Relaxed structures: Fm-3m TiN(100) on Pnma NiSi(111)

9 cells of TiN(100) on 2 of NiSi(111), with [013] along [01-1]; the film is strained by −0.9% and −4.9% in the plane and +1.1% along its normal. The learned potential PET-MAD placed the film on the substrate, for up to three pairs of terminations. DFT then relaxed up to 6 Å on each side of the interface, with the rest of the substrate held and the rest of the film rigid, and the same atoms of each slab alone.

The strained slab of Fm-3m TiN(100) alone (54 N and 54 Ti atoms), relaxed in r2SCAN+rVV10:
108
Lattice="-1.8169 6.2264 0 -10.3782 -6.2264 0 0 0 24" pbc="T T F"
N -10.012 -5.688 6.588
N -7.907 -3.612 6.588
N -9.868 -1.537 6.588
N -5.803 -1.537 6.588
N -7.763 0.538 6.588
N -3.698 0.539 6.588
N -5.659 2.614 6.588
N -1.594 2.614 6.588
N -3.555 4.689 6.588
Ti -9.94 -3.612 6.787
Ti -7.835 -1.537 6.787
Ti -3.77 -1.537 6.787
Ti -9.796 0.539 6.787
Ti -5.731 0.538 6.787
Ti -1.666 0.538 6.787
Ti -7.691 2.614 6.787
Ti -3.626 2.614 6.787
Ti -1.522 4.689 6.787
Ti -10.012 -5.688 8.826
N -9.94 -3.612 8.775
Ti -7.907 -3.612 8.826
Ti -9.868 -1.537 8.826
N -7.835 -1.537 8.775
Ti -5.803 -1.537 8.826
N -3.77 -1.537 8.775
N -9.796 0.539 8.775
Ti -7.763 0.538 8.826
N -5.731 0.538 8.775
Ti -3.698 0.538 8.826
N -1.666 0.538 8.775
N -7.691 2.614 8.775
Ti -5.659 2.614 8.826
N -3.626 2.614 8.775
Ti -1.594 2.614 8.826
Ti -3.555 4.689 8.826
N -1.522 4.689 8.775
Ti -9.94 -3.612 10.879
Ti -7.835 -1.537 10.879
Ti -3.77 -1.537 10.879
Ti -9.796 0.539 10.879
Ti -5.731 0.538 10.879
Ti -1.666 0.538 10.879
Ti -7.692 2.614 10.879
Ti -3.627 2.614 10.879
Ti -1.522 4.689 10.879
N -10.012 -5.688 10.96
N -7.907 -3.612 10.96
N -9.868 -1.537 10.96
N -5.803 -1.537 10.96
N -7.764 0.539 10.96
N -3.699 0.539 10.96
N -5.659 2.614 10.96
N -1.594 2.614 10.96
N -3.555 4.689 10.96
Ti -10.012 -5.688 13.086
N -9.939 -3.613 13.055
Ti -7.907 -3.612 13.086
Ti -9.868 -1.537 13.086
N -7.835 -1.537 13.055
Ti -5.803 -1.537 13.086
N -3.769 -1.537 13.055
N -9.795 0.538 13.055
Ti -7.763 0.539 13.086
N -5.73 0.538 13.055
Ti -3.698 0.539 13.086
N -1.665 0.538 13.055
N -7.691 2.614 13.055
Ti -5.659 2.614 13.086
N -3.626 2.614 13.055
Ti -1.594 2.614 13.086
Ti -3.555 4.69 13.086
N -1.521 4.689 13.055
N -10.013 -5.69 15.205
Ti -9.942 -3.615 15.182
N -7.908 -3.615 15.205
N -9.869 -1.539 15.205
Ti -7.838 -1.54 15.182
N -5.804 -1.54 15.205
Ti -3.773 -1.54 15.182
Ti -9.799 0.536 15.182
N -7.765 0.536 15.205
Ti -5.734 0.536 15.182
N -3.7 0.536 15.205
Ti -1.669 0.536 15.182
Ti -7.694 2.611 15.182
N -5.66 2.611 15.205
Ti -3.629 2.611 15.182
N -1.595 2.611 15.205
N -3.556 4.687 15.205
Ti -1.525 4.687 15.182
Ti -10.013 -5.69 17.214
Ti -7.908 -3.615 17.214
Ti -9.869 -1.54 17.214
Ti -5.804 -1.54 17.214
Ti -7.765 0.536 17.214
Ti -3.699 0.536 17.214
Ti -5.66 2.611 17.214
Ti -1.595 2.611 17.214
Ti -3.556 4.687 17.214
N -9.94 -3.612 17.43
N -7.836 -1.537 17.43
N -3.771 -1.537 17.43
N -9.796 0.539 17.43
N -5.731 0.539 17.43
N -1.666 0.539 17.43
N -7.692 2.614 17.43
N -3.627 2.614 17.43
N -1.523 4.69 17.43

The interface (54 N, 40 Ni, 40 Si and 54 Ti atoms), relaxed in r2SCAN+rVV10:
188
Lattice="-1.8169 6.2264 0 -10.3782 -6.2264 0 0 0 38.4" pbc="T T F"
Ni -9.456 0.942 7.185
Ni -3.358 0.942 7.185
Si -7.289 1.406 7.475
Si -1.191 1.406 7.475
Si -9.49 -1.181 7.661
Si -3.392 -1.181 7.661
Si -7.159 -1.802 7.803
Ni -11.68 -0.158 7.794
Ni -5.582 -0.158 7.794
Si -2.879 4.424 7.803
Si -9.272 -4.088 8.131
Ni -11.074 -2.674 8.056
Ni -4.977 -2.674 8.056
Si -4.991 2.139 8.131
Ni -7.065 -3.776 8.992
Ni -2.784 2.45 8.992
Ni -7.956 -0.041 9.202
Ni -1.859 -0.041 9.202
Si -10.022 -5.918 9.953
Si -5.741 0.308 9.953
Ni -10.119 -1.226 10.099
Ni -4.021 -1.226 10.099
Si -5.419 -2.979 10.311
Si -7.876 -2.02 10.315
Si -1.138 3.247 10.311
Si -3.595 4.207 10.315
Ni -9.286 -3.768 10.483
Ni -5.005 2.459 10.483
Si -9.393 0.918 10.673
Si -3.295 0.918 10.673
Ni -7.161 1.245 11.427
Ni -1.063 1.245 11.427
Ni -6.186 -1.236 11.69
Ni -1.905 4.991 11.69
Si -10.043 -0.939 12.398
Si -3.946 -0.939 12.398
Ni -8.334 -2.466 12.609
Ni -4.054 3.76 12.609
Si -9.743 -4.23 12.752
Si -6.086 -3.226 12.812
Si -5.462 1.997 12.752
Si -1.805 3 12.812
Ni -9.312 1.237 12.955
Ni -3.214 1.237 12.955
Si -7.603 -0.291 13.166
Si -1.505 -0.291 13.166
Ni -11.445 0.011 13.87
Ni -5.355 0.001 13.911
Ni -10.46 -2.458 14.108
Ni -4.386 -2.485 14.178
Si -8.204 -2.15 14.889
Si -3.962 4.011 14.917
Ni -6.5 -3.689 15.123
Ni -2.264 2.49 15.122
Si -10.359 -4.448 15.23
Si -9.754 0.806 15.242
Si -3.651 0.691 15.294
Si -6.075 1.747 15.321
Ni -1.38 0.007 15.414
Ni -7.496 -0.011 15.474
Si -1.527 4.67 15.543
Si -5.753 -1.528 15.771
Ni -9.658 -1.17 16.334
Ni -3.515 -1.325 16.456
Ni -8.698 -3.691 16.57
Ni -4.418 2.466 16.75
Si -6.424 -3.516 17.436
Ni -0.456 1.528 17.445
Si -2.253 2.961 17.448
Ni -6.519 1.207 17.616
Si -1.977 0.012 17.663
Ni -1.605 5.233 17.705
Si -8.002 -0.539 17.836
Si -4.336 0.396 17.802
Si -10.388 0.595 17.85
Si -10.289 -2.577 18.024
Ni -5.752 -1.359 18.093
Si -5.865 3.271 18.438
Ni -3.798 4.22 18.558
Ni -8.079 -2.79 18.739
Ti -5.923 0.884 20.102
Ti -1.641 5.069 20.188
Ti -6.049 -3.216 20.52
Ti -3.959 -1.088 20.452
N -5.828 2.953 20.477
N -3.69 5.052 20.48
N -10.165 -5.304 20.6
Ti -10.112 -3.182 20.578
N -8.074 -3.197 20.6
Ti -7.988 -1.07 20.629
N -5.976 -1.096 20.632
Ti -9.975 0.92 20.554
N -3.868 0.944 20.564
Ti -1.774 0.922 20.601
N -7.91 0.964 20.619
Ti -3.758 2.938 20.643
N -1.746 3.007 20.619
N -10.049 -1.113 20.683
N -6.038 -3.202 22.641
N -3.919 -1.16 22.612
Ti -10.172 -5.312 22.721
N -10.097 -3.218 22.689
Ti -8.067 -3.209 22.704
Ti -10.053 -1.134 22.733
N -7.999 -1.13 22.693
Ti -5.949 -1.114 22.716
N -9.951 0.944 22.68
Ti -7.903 0.949 22.72
N -5.891 0.942 22.703
Ti -3.883 0.899 22.698
N -1.831 0.927 22.652
Ti -5.833 2.994 22.684
N -3.789 3.001 22.677
Ti -1.741 3.015 22.714
Ti -3.7 5.084 22.689
N -1.689 5.078 22.697
Ti -10.1 -3.213 24.822
Ti -6.031 -3.217 24.803
Ti -7.989 -1.136 24.811
Ti -3.935 -1.142 24.797
Ti -9.961 0.928 24.815
Ti -5.89 0.932 24.846
Ti -1.822 0.923 24.777
N -5.819 3.006 24.842
Ti -3.79 3.006 24.784
N -3.717 5.078 24.839
Ti -1.687 5.084 24.846
N -10.172 -5.296 24.867
N -8.066 -3.216 24.851
N -10.03 -1.142 24.872
N -5.96 -1.142 24.861
N -7.922 0.937 24.865
N -3.858 0.933 24.853
N -1.755 3.008 24.866
Ti -10.171 -5.294 26.998
N -10.099 -3.22 26.967
Ti -8.067 -3.219 26.998
N -6.034 -3.22 26.967
Ti -10.027 -1.143 26.998
N -7.994 -1.144 26.967
Ti -5.962 -1.143 26.998
N -3.929 -1.144 26.967
N -9.955 0.931 26.967
Ti -7.923 0.932 26.998
N -5.89 0.931 26.967
Ti -3.858 0.932 26.998
N -1.825 0.931 26.967
Ti -5.819 3.008 26.998
N -3.785 3.007 26.967
Ti -1.754 3.008 26.998
Ti -3.714 5.083 26.998
N -1.681 5.082 26.967
N -10.172 -5.297 29.117
Ti -10.102 -3.222 29.095
N -8.068 -3.222 29.117
Ti -6.037 -3.222 29.095
N -10.029 -1.146 29.117
Ti -7.997 -1.146 29.095
N -5.963 -1.146 29.117
Ti -3.932 -1.146 29.095
Ti -9.958 0.929 29.095
N -7.924 0.929 29.117
Ti -5.893 0.929 29.095
N -3.859 0.929 29.117
Ti -1.828 0.929 29.095
N -5.82 3.005 29.117
Ti -3.789 3.005 29.095
N -1.755 3.005 29.117
N -3.715 5.08 29.117
Ti -1.684 5.08 29.095
Ti -10.172 -5.297 31.126
Ti -8.068 -3.222 31.126
Ti -10.028 -1.146 31.126
Ti -5.963 -1.146 31.126
Ti -7.924 0.929 31.126
Ti -3.859 0.929 31.126
Ti -5.82 3.005 31.126
Ti -1.755 3.005 31.126
Ti -3.715 5.08 31.126
N -10.1 -3.219 31.342
N -6.035 -3.219 31.342
N -7.995 -1.143 31.342
N -3.93 -1.143 31.342
N -9.956 0.932 31.342
N -5.891 0.932 31.342
N -1.826 0.932 31.342
N -3.787 3.007 31.342
N -1.682 5.083 31.342

The interface (54 N, 40 Ni, 40 Si and 54 Ti atoms), relaxed in r2SCAN+rVV10:
188
Lattice="-1.8169 6.2264 0 -10.3782 -6.2264 0 0 0 38.4" pbc="T T F"
Ni -8.777 -2.72 7.034
Ni -4.497 3.507 7.034
Ni -9.526 1.095 7.43
Ni -3.429 1.095 7.43
Si -7.372 1.474 7.793
Si -1.274 1.474 7.793
Si -7.139 -1.815 8.148
Si -9.616 -0.974 8.093
Si -3.518 -0.974 8.093
Si -2.858 4.412 8.148
Ni -11.773 -0.115 8.161
Ni -5.676 -0.114 8.161
Ni -11.08 -2.628 8.449
Ni -4.982 -2.628 8.449
Si -9.352 -4.158 8.585
Si -5.072 2.069 8.585
Ni -7.066 -3.778 9.386
Ni -2.785 2.448 9.386
Ni -7.985 -0.042 9.514
Ni -1.888 -0.042 9.514
Si -10.041 -5.943 10.351
Si -5.761 0.284 10.351
Ni -10.118 -1.222 10.49
Ni -4.02 -1.222 10.49
Si -5.418 -2.979 10.686
Si -7.874 -2.006 10.679
Si -1.138 3.248 10.686
Si -3.593 4.221 10.679
Ni -9.283 -3.766 10.859
Ni -5.003 2.46 10.859
Si -9.387 0.916 11.049
Si -3.289 0.916 11.049
Ni -7.167 1.246 11.805
Ni -1.069 1.246 11.805
Ni -6.188 -1.239 12.073
Ni -1.907 4.987 12.073
Si -10.043 -0.939 12.779
Si -3.946 -0.939 12.779
Ni -8.334 -2.466 12.99
Ni -4.054 3.76 12.99
Si -9.743 -4.23 13.133
Si -5.462 1.997 13.133
Si -6.086 -3.226 13.192
Si -1.805 3 13.192
Ni -9.312 1.237 13.335
Ni -3.214 1.237 13.335
Si -1.519 -0.301 13.534
Si -7.614 -0.306 13.576
Ni -5.359 0.015 14.246
Ni -11.463 0.001 14.28
Ni -4.363 -2.468 14.489
Ni -10.513 -2.441 14.555
Si -8.286 -2.18 15.316
Si -3.935 4.091 15.272
Ni -6.565 -3.736 15.487
Si -10.368 -4.459 15.616
Si -3.695 0.86 15.619
Si -6.128 1.769 15.649
Ni -2.217 2.572 15.556
Si -9.762 0.693 15.672
Ni -1.445 0.04 15.782
Si -5.833 -1.582 15.886
Ni -7.513 -0.023 15.863
Si -1.533 4.749 16.154
Ni -3.586 -1.133 16.687
Ni -8.709 -3.701 17.04
Ni -9.664 -1.274 16.95
Ni -4.462 2.599 16.993
Ni -0.5 1.347 17.821
Si -6.607 -3.256 17.862
Ni -6.646 1.482 17.867
Si -2.311 2.87 17.923
Ni -5.896 -0.983 17.999
Si -1.918 -0.417 18.068
Si -10.512 0.578 18.104
Si -8.002 -0.246 18.213
Si -4.328 0.635 18.168
Si -6.051 3.651 18.328
Ni -1.572 5.053 18.48
Si -10.207 -2.871 18.581
Ti -9.775 -0.656 20.222
N -9.873 -2.836 20.393
Ti -5.72 -0.753 20.391
Ti -9.972 -5.007 20.563
N -11.839 -0.797 20.687
Ti -1.709 -0.77 20.718
Ti -7.697 1.31 20.744
Ti -3.666 1.269 20.721
Ti -1.621 3.362 20.74
Ti -7.812 -2.822 20.778
N -5.834 -2.813 20.829
N -7.771 -0.759 20.796
N -9.728 1.338 20.788
N -5.687 1.291 20.822
N -1.634 1.286 20.813
Ti -5.616 3.402 20.836
N -3.607 3.369 20.778
N -3.748 -0.777 20.865
N -9.97 -4.91 22.79
N -7.877 -2.848 22.821
N -9.826 -0.784 22.831
N -1.694 -0.775 22.846
N -7.727 1.313 22.848
N -1.548 3.378 22.823
Ti -9.903 -2.837 22.904
Ti -5.843 -2.827 22.902
Ti -11.839 -0.754 22.87
Ti -7.801 -0.754 22.871
N -5.773 -0.771 22.902
Ti -3.745 -0.771 22.925
Ti -9.767 1.272 22.854
Ti -5.696 1.284 22.914
N -3.658 1.305 22.869
Ti -1.616 1.283 22.875
N -5.62 3.375 22.909
Ti -3.579 3.381 22.901
Ti -9.971 -4.93 24.976
N -9.904 -2.846 25.012
Ti -7.873 -2.846 24.961
N -11.859 -0.774 25.022
Ti -9.836 -0.764 25.014
N -7.804 -0.775 25.036
Ti -5.771 -0.766 25.038
Ti -1.695 -0.768 24.996
N -9.763 1.304 25.026
Ti -7.734 1.296 24.984
Ti -3.662 1.298 25.007
N -1.626 1.307 25.037
Ti -5.628 3.381 24.998
N -3.59 3.38 25.049
Ti -1.554 3.384 24.958
N -5.84 -2.844 25.055
N -3.735 -0.77 25.057
N -5.697 1.301 25.053
N -9.976 -4.922 27.149
N -7.872 -2.847 27.149
N -9.832 -0.771 27.149
N -5.767 -0.771 27.149
N -1.702 -0.771 27.149
N -7.728 1.304 27.149
N -3.663 1.304 27.149
N -5.624 3.38 27.149
N -1.558 3.38 27.149
Ti -9.905 -2.846 27.18
Ti -5.84 -2.846 27.18
Ti -11.866 -0.771 27.18
Ti -7.801 -0.771 27.18
Ti -3.736 -0.771 27.18
Ti -9.761 1.305 27.18
Ti -5.696 1.305 27.18
Ti -1.631 1.305 27.18
Ti -3.592 3.38 27.18
Ti -9.979 -4.925 29.277
N -9.906 -2.849 29.299
Ti -7.875 -2.849 29.277
N -5.841 -2.849 29.299
N -11.867 -0.773 29.299
Ti -9.836 -0.774 29.277
N -7.802 -0.773 29.299
Ti -5.771 -0.774 29.277
N -3.737 -0.774 29.299
Ti -1.706 -0.774 29.277
N -9.762 1.302 29.299
Ti -7.731 1.302 29.277
N -5.697 1.302 29.299
Ti -3.666 1.302 29.277
N -1.632 1.302 29.299
Ti -5.627 3.377 29.277
N -3.593 3.377 29.299
Ti -1.562 3.377 29.277
Ti -9.906 -2.849 31.308
Ti -5.841 -2.849 31.308
Ti -11.867 -0.774 31.308
Ti -7.802 -0.774 31.308
Ti -3.736 -0.774 31.308
Ti -9.762 1.302 31.308
Ti -5.697 1.302 31.308
Ti -1.632 1.302 31.308
Ti -3.593 3.377 31.308
N -9.977 -4.922 31.524
N -7.873 -2.846 31.524
N -9.834 -0.771 31.524
N -5.768 -0.771 31.524
N -1.703 -0.771 31.524
N -7.729 1.305 31.524
N -3.664 1.305 31.524
N -5.625 3.38 31.524
N -1.56 3.38 31.524
